Relaxed structures from a DFT study of the reaction Cu(iPr-amd)* → Cu(CH3CH(CH2)NC(CH3)NCH(CH3)CH3)* + H* on Al-terminated θ-CuAl2(001) precovered with 6.6 CH3 per nm²

They can include metastable forms and reference structures, such as a clean host or a free molecule. Learned potentials proposed many of the starting structures, and made any amorphous part.

A slab (Al80C12Cu30H36), relaxed in rev-vdW-DF2 with the first 60 atoms held:
158
Lattice="13.5152 0 0 0 13.5152 0 0 0 25" pbc="T T F"
Al 2.275 0.068 6
Al 5.474 0.428 6
Al 13.447 2.275 6
Al 3.131 2.635 6
Al 7.681 2.771 6
Al 10.88 3.131 6
Al 5.338 4.978 6
Al 8.537 5.338 6
Al 13.087 5.474 6
Al 2.771 5.834 6
Al 10.744 7.681 6
Al 0.428 8.041 6
Al 4.978 8.177 6
Al 8.177 8.537 6
Al 2.635 10.384 6
Al 5.834 10.744 6
Al 10.384 10.88 6
Al 0.068 11.24 6
Al 8.041 13.087 6
Al 11.24 13.447 6
Cu 0 0 7.218
Cu 9.461 1.352 7.218
Cu 5.406 2.703 7.218
Cu 1.352 4.055 7.218
Cu 10.812 5.406 7.218
Cu 6.758 6.758 7.218
Cu 2.703 8.109 7.218
Cu 12.164 9.461 7.218
Cu 8.109 10.812 7.218
Cu 4.055 12.164 7.218
Al 3.987 0.924 8.435
Al 7.186 1.284 8.435
Al 11.736 1.419 8.435
Al 1.419 1.779 8.435
Al 9.393 3.627 8.435
Al 12.591 3.987 8.435
Al 3.627 4.122 8.435
Al 6.826 4.482 8.435
Al 1.284 6.33 8.435
Al 4.482 6.69 8.435
Al 9.033 6.826 8.435
Al 12.232 7.186 8.435
Al 6.69 9.033 8.435
Al 9.889 9.393 8.435
Al 0.924 9.529 8.435
Al 4.122 9.889 8.435
Al 12.096 11.736 8.435
Al 1.779 12.096 8.435
Al 6.33 12.232 8.435
Al 9.529 12.591 8.435
Cu 0 0 9.653
Cu 9.461 1.352 9.653
Cu 5.406 2.703 9.653
Cu 1.352 4.055 9.653
Cu 10.812 5.406 9.653
Cu 6.758 6.758 9.653
Cu 2.703 8.109 9.653
Cu 12.164 9.461 9.653
Cu 8.109 10.812 9.653
Cu 4.055 12.164 9.653
Al 0.418 7.948 10.74
Al 5.493 0.418 10.758
Al 13.48 2.266 10.833
Al 7.723 2.873 10.842
Al 10.905 3.129 10.765
Al 5.349 5.017 10.818
Al 2.74 5.846 10.842
Al 10.674 7.673 10.812
Al 2.63 10.372 10.808
Al 5.853 10.742 10.825
Al 0.038 11.245 10.828
Al 8.041 13.07 10.788
Al 11.219 13.387 10.828
Al 2.288 0.119 10.88
Al 3.124 2.627 10.91
Al 13.09 5.401 10.891
Al 5.014 8.145 10.861
Al 8.105 8.558 10.921
Al 10.365 10.892 10.869
Al 8.556 5.385 11.028
Cu 9.439 1.325 12.063
Cu 5.427 2.772 12.075
Cu 10.834 5.375 12.143
Cu 2.785 8.057 12.138
Cu 12.16 9.487 12.105
Cu 4.094 12.179 12.123
Cu 13.496 13.47 12.141
Cu 1.322 4.053 12.221
Cu 6.791 6.777 12.238
Cu 8.071 10.853 12.163
Al 7.073 1.122 12.892
Al 11.739 1.595 12.896
Al 3.663 4.413 12.957
Al 12.43 7.162 12.958
Al 9.862 9.243 12.975
Al 0.964 9.389 13.045
Al 4.395 9.818 12.963
Al 1.835 11.938 13.012
Al 4.217 0.891 13.205
Al 9.711 3.483 13.32
Al 9.004 12.772 13.417
Al 0.84 1.928 13.496
Al 6.34 4.647 13.481
Al 1.525 6.338 13.543
Al 9.089 6.689 13.493
Al 12.7 11.495 13.522
Al 12.63 4.263 13.556
Al 4.615 7.02 13.601
Al 7.015 8.992 13.593
Al 6.186 12.022 13.559
C 3.977 1.357 15.122
C 9.325 3.035 15.229
H 3.432 2.302 15.259
H 8.51 2.298 15.27
C 6.334 4.273 15.441
C 9.472 6.443 15.442
C 9.438 12.824 15.353
C 0.834 1.525 15.452
H 4.997 1.517 15.507
C 1.593 6.571 15.53
C 7.444 9.096 15.546
C 12.439 11.444 15.491
C 5.926 11.996 15.546
H 1.256 0.529 15.649
H 10.227 2.529 15.609
H 6.636 3.238 15.646
C 12.641 4.44 15.552
H 10.237 5.672 15.585
C 4.761 7.223 15.589
H 10.389 13.337 15.554
H 3.496 0.579 15.728
H 8.265 9.809 15.718
H 13.295 1.512 15.771
H 5.297 4.394 15.789
H 9.875 7.395 15.822
H 2.145 7.492 15.765
H 11.521 10.918 15.784
H 9.471 11.829 15.819
H 8.638 13.402 15.843
H 9.086 3.867 15.898
H 12.3 5.426 15.897
H 0.566 6.689 15.9
H 5.807 7.131 15.906
H 4.381 8.192 15.947
H 13.295 10.888 15.906
H 5.097 11.34 15.855
H 12.433 12.445 15.947
H 5.693 13.016 15.884
H 11.978 3.681 15.992
H 0.135 4.274 15.951
H 6.969 4.945 16.033
H 7.74 8.131 15.97
H 1.366 2.259 16.072
H 2.059 5.741 16.083
H 8.6 6.181 16.057
H 4.19 6.427 16.084
H 6.562 9.449 16.097
H 6.834 11.67 16.069
